Relaxed point defects in SbTe2Mg2Li3 (P3m1)

Each is one defect in a periodic cell, named by the atoms that it adds and removes. Nearby atoms may have rearranged, and its site needn't be the most stable one. Unless it was free, the lattice is the bulk crystal's, which may come from another functional.

One interstitial H atom (HLi21Mg14Sb7Te14, charge +1), relaxed in r2SCAN:
57
Lattice="2.3205 12.0579 0 -9.2822 8.0386 0 -2.3205 4.0193 11.3728" pbc="T T T"
Sb 0.007 8.057 0
Sb -2.302 12.057 0.002
Sb -9.18 8.107 0.051
Mg -0.063 2.842 0.969
Mg -6.858 6.568 0.973
Mg -2.333 6.726 0.965
Mg -4.641 10.714 0.971
Mg -6.97 14.711 0.967
Mg -2.32 14.734 0.984
Mg -0.09 10.665 1.063
Li -2.357 4.032 2.933
Li -4.648 8.046 2.923
Li -6.95 12.039 2.924
Li -4.656 16.042 2.935
Li 0.003 8.016 2.953
Li -2.338 12.069 2.958
Li -7.012 20.062 3.049
Te -2.331 6.698 3.782
Te -9.295 10.701 3.757
Te -4.641 10.711 3.784
Te -0.013 10.704 3.843
Te -6.962 14.712 3.778
Te -2.327 14.741 3.802
Te -4.656 18.747 3.762
Li -4.646 5.36 4.823
Li -6.946 9.377 4.798
Li -2.345 9.356 4.828
Li -9.28 13.387 4.768
Li -4.642 13.381 4.826
Li -0.02 13.407 4.835
Li -6.949 17.365 4.829
Te -9.236 13.437 7.546
Te -4.63 5.377 7.626
Te -6.97 9.381 7.574
Te -2.322 9.413 7.604
Te -4.637 13.41 7.606
Te 0.014 13.422 7.629
Te -6.948 17.413 7.605
Mg -2.263 4.066 8.261
Mg -4.639 8.076 8.444
Mg -6.942 12.046 8.439
Mg -9.289 16.116 8.443
Mg -6.943 20.084 8.446
Mg -2.329 12.087 8.468
Mg -4.636 16.072 8.471
Li -9.207 13.454 10.302
Li -6.981 9.382 10.378
Li -2.332 9.412 10.4
Li -4.652 13.403 10.409
H -1.131 15.396 10.424
Li -6.961 17.392 10.41
Li -2.388 17.503 10.413
Li -9.257 21.353 10.417
Sb -4.679 8.083 11.339
Sb -6.986 12.064 11.34
Sb -9.291 16.059 11.341
Sb -6.962 20.046 11.34
